Relaxed point defects in IrOs2O6 (Pnnm)

Each is one defect in a periodic cell, named by the atoms that it adds and removes. Nearby atoms may have rearranged, and its site needn't be the most stable one. Unless it was free, the lattice is the bulk crystal's, which may come from another functional.

One O vacancy (Ir12O71Os24, net moment 0.4 μB), relaxed in r2SCAN:
107
Lattice="0 8.9554 -0.0002 13.4317 0 0 -26.8634 -13.4329 -9.5477" pbc="T T T"
O -23.723 -5.791 -9.546
Ir -20.196 -11.245 -8.065
Os -11.197 -11.188 -7.956
O -21.565 -9.814 -7.985
O -17.058 -9.844 -7.958
O -12.546 -9.812 -7.956
O -18.766 -8.138 -7.951
O -14.31 -8.094 -7.958
O -9.81 -8.064 -7.952
Ir -20.149 -6.715 -7.955
Os -15.674 -6.734 -7.955
Os -11.173 -6.681 -7.963
O -17.049 -5.364 -7.951
O -21.505 -5.272 -7.962
O -12.544 -5.329 -7.958
O -18.774 -3.665 -7.986
O -14.316 -3.618 -7.956
O -9.781 -3.559 -7.96
Os -15.664 -2.243 -7.956
Ir -13.427 -8.952 -6.368
Os -8.945 -8.954 -6.37
O -16.544 -7.61 -6.36
O -7.599 -7.576 -6.365
O -12.024 -7.542 -6.384
O -14.836 -5.887 -6.367
O -5.836 -5.866 -6.36
O -10.323 -5.826 -6.363
Os -17.924 -4.484 -6.371
Ir -13.433 -4.479 -6.364
Os -8.937 -4.462 -6.368
O -16.54 -3.115 -6.371
O -12.028 -3.077 -6.363
O -7.597 -3.099 -6.391
O -14.832 -1.402 -6.362
O -10.332 -1.36 -6.363
O -5.831 -1.392 -6.353
Os -4.507 -0.028 -6.366
Os -11.194 -6.707 -4.779
O -3.62 -5.357 -4.781
O -12.548 -5.337 -4.774
O -8.113 -5.312 -4.77
O -9.809 -3.597 -4.769
O -5.327 -3.649 -4.778
O -0.883 -3.617 -4.774
Os -11.195 -2.23 -4.77
Ir -6.721 -2.243 -4.787
Os -2.239 -2.25 -4.774
O -12.547 -0.86 -4.774
O -3.62 -0.879 -4.769
O -8.114 -0.835 -4.778
O -5.327 0.829 -4.77
O -9.81 0.88 -4.778
O -0.883 0.86 -4.775
Ir -6.721 2.234 -4.76
Os -2.239 2.228 -4.775
Ir 0.004 -4.473 -3.18
O -7.599 -3.098 -3.183
O -3.113 -3.133 -3.189
O 1.407 -3.064 -3.166
O -5.836 -1.388 -3.188
O -1.404 -1.41 -3.181
O 3.109 -1.35 -3.183
Os -8.938 0.014 -3.179
Os -4.492 -0.006 -3.178
Ir -0.001 -0.001 -3.184
O -7.597 1.379 -3.157
O -3.108 1.363 -3.179
O 1.404 1.401 -3.186
O -5.831 3.086 -3.196
O -1.4 3.076 -3.186
O 3.1 3.119 -3.184
Os -4.508 4.449 -3.183
Os 4.488 4.48 -3.178
Os 2.258 -2.203 -1.586
Ir 6.715 -2.237 -1.593
O -3.617 -0.886 -1.598
O 0.888 -0.852 -1.59
O 5.358 -0.794 -1.585
O 8.089 0.813 -1.562
O -0.884 0.859 -1.592
O 3.652 0.92 -1.584
Os -2.232 2.234 -1.592
Os 2.235 2.245 -1.592
O -3.626 3.589 -1.591
O 0.885 3.621 -1.592
O 5.299 3.619 -1.563
O -0.878 5.339 -1.59
O 8.097 5.295 -1.597
O 3.621 5.369 -1.595
Os -2.242 6.699 -1.593
Ir 6.667 2.188 -1.483
Os 4.594 0.115 0
O 1.401 1.403 -0.001
O 10.334 1.356 -0.001
O 3.092 3.127 0.001
O 7.578 3.077 0
O 12.037 3.081 0
Ir 0.011 4.488 0
Os 4.474 4.493 0
Os 8.937 4.458 -0.001
O 10.317 5.823 -0.001
O 1.42 5.904 0
O 5.83 5.863 0
O 12.025 7.544 0
O 7.603 7.566 0
Os 8.957 8.938 0
Ir 13.428 8.953 -0.001
